Relaxed structures: P-3m1 SrMg2Sb2(0001) on R-3m Sb2Te2Se(0001)

3 cells of SrMg2Sb2(0001) on 4 of Sb2Te2Se(0001), with [01-10] along [1-210]; the film is strained by +2.9% and +2.9% in the plane and −1.7% along its normal. The learned potential PET-MAD placed the film on the substrate, for up to three pairs of terminations. DFT then relaxed up to 6 Å on each side of the interface, with the rest of the substrate held and the rest of the film rigid, and the same atoms of each slab alone.

The interface (18 Mg, 42 Sb, 12 Se, 9 Sr and 24 Te atoms), relaxed in r2SCAN+rVV10:
105
Lattice="8.3982 0 0 -4.1991 7.273 0 0 0 64" pbc="T T F"
Te -2.095 3.635 6.604
Te 2.104 3.635 6.604
Te -4.194 7.272 6.604
Te 0.005 7.272 6.604
Sb 2.103 1.214 8.328
Sb 6.302 1.214 8.328
Sb 0.004 4.85 8.328
Sb 4.203 4.85 8.328
Se 0.006 2.427 10.124
Se 4.205 2.427 10.124
Se -2.094 6.063 10.124
Se 2.105 6.063 10.124
Sb 0 0 11.918
Sb 4.199 0 11.918
Sb -2.1 3.636 11.918
Sb 2.099 3.636 11.918
Te 2.099 1.212 13.652
Te 6.299 1.212 13.652
Te 0 4.849 13.652
Te 4.199 4.849 13.652
Te 0 2.424 16.761
Te 4.199 2.424 16.761
Te -2.1 6.061 16.761
Te 2.099 6.061 16.761
Sb 0 0 18.495
Sb 4.199 0 18.495
Sb -2.099 3.636 18.495
Sb 2.099 3.636 18.495
Se 2.099 1.212 20.277
Se 6.299 1.212 20.277
Se 0 4.849 20.277
Se 4.199 4.849 20.277
Sb 0 2.424 22.058
Sb 4.199 2.424 22.058
Sb -2.1 6.061 22.058
Sb 2.099 6.061 22.058
Te 0 0 23.793
Te 4.199 0 23.793
Te -2.099 3.636 23.793
Te 2.099 3.636 23.793
Te 2.099 1.212 26.902
Te 6.299 1.212 26.902
Te 0 4.849 26.902
Te 4.199 4.849 26.902
Sb 0 2.424 28.636
Sb 4.199 2.424 28.636
Sb -2.1 6.061 28.636
Sb 2.099 6.061 28.636
Se 2.13 3.587 30.442
Se -2.075 3.696 30.442
Se -0.002 7.27 30.386
Se 4.14 7.265 30.439
Sb 6.386 1.126 32.178
Sb 2.131 1.313 32.184
Sb -0.107 4.827 32.189
Sb 4.198 4.84 32.294
Te -0.011 2.424 33.943
Te 4.151 2.414 34
Te -2.083 6.041 34.006
Te 2.101 6.108 34.005
Mg 6.999 -0.001 36.78
Mg 2.811 2.438 36.78
Mg -1.41 4.867 36.779
Sb 1.39 0.038 37.479
Sb 5.629 2.435 37.475
Sb 1.384 4.836 37.469
Sr 4.201 0.011 39.485
Sr 0.001 2.436 39.51
Sr 4.2 4.86 39.482
Sb 6.999 0.011 41.457
Sb 2.8 2.435 41.457
Sb -1.399 4.86 41.457
Mg 1.4 0.01 42.316
Mg 5.599 2.435 42.316
Mg 1.4 4.859 42.316
Mg 6.998 0.009 44.344
Mg 2.799 2.433 44.344
Mg -1.4 4.857 44.344
Sb 1.399 0.01 45.204
Sb 5.598 2.435 45.204
Sb 1.399 4.859 45.204
Sr 4.199 0.01 47.176
Sr 0 2.434 47.176
Sr 4.199 4.859 47.176
Sb 6.999 0.011 49.147
Sb 2.8 2.435 49.147
Sb -1.399 4.86 49.147
Mg 1.4 0.01 50.006
Mg 5.599 2.435 50.006
Mg 1.4 4.859 50.006
Mg 6.998 0.009 52.033
Mg 2.799 2.433 52.033
Mg -1.4 4.857 52.033
Sb 1.399 0.01 52.894
Sb 5.598 2.435 52.894
Sb 1.399 4.859 52.894
Sr 4.2 0.012 54.837
Sr 0.001 2.436 54.837
Sr 4.2 4.861 54.837
Sb 6.994 0.011 56.906
Sb 2.795 2.435 56.906
Sb -1.404 4.859 56.906
Mg 1.394 0.012 57.391
Mg 5.593 2.436 57.391
Mg 1.394 4.86 57.391

The strained slab of P-3m1 SrMg2Sb2(0001) alone (18 Mg, 18 Sb and 9 Sr atoms), relaxed in r2SCAN+rVV10:
45
Lattice="8.3982 0 0 -4.1991 7.273 0 0 0 33.6" pbc="T T F"
Mg 6.997 0.013 6.588
Mg 2.797 2.437 6.588
Mg -1.402 4.862 6.587
Sb 1.398 0.011 7.066
Sb 5.597 2.435 7.066
Sb 1.398 4.859 7.064
Sr 4.197 0.007 9.134
Sr -0.001 2.431 9.135
Sr 4.199 4.856 9.135
Sb 6.996 0.01 11.079
Sb 2.797 2.435 11.079
Sb -1.402 4.859 11.079
Mg 1.397 0.01 11.938
Mg 5.596 2.434 11.938
Mg 1.397 4.858 11.938
Mg 6.995 0.008 13.966
Mg 2.796 2.432 13.966
Mg -1.404 4.857 13.966
Sb 1.396 0.01 14.826
Sb 5.595 2.434 14.826
Sb 1.396 4.858 14.826
Sr 4.196 0.009 16.799
Sr -0.003 2.434 16.799
Sr 4.196 4.858 16.799
Sb 6.996 0.01 18.769
Sb 2.797 2.435 18.769
Sb -1.402 4.859 18.769
Mg 1.397 0.01 19.628
Mg 5.596 2.434 19.628
Mg 1.397 4.858 19.628
Mg 6.995 0.008 21.655
Mg 2.796 2.432 21.655
Mg -1.404 4.857 21.655
Sb 1.396 0.01 22.515
Sb 5.595 2.434 22.515
Sb 1.396 4.858 22.515
Sr 4.197 0.011 24.459
Sr -0.002 2.436 24.459
Sr 4.197 4.86 24.459
Sb 6.991 0.01 26.527
Sb 2.791 2.434 26.527
Sb -1.408 4.859 26.527
Mg 1.391 0.011 27.013
Mg 5.59 2.435 27.013
Mg 1.391 4.86 27.013
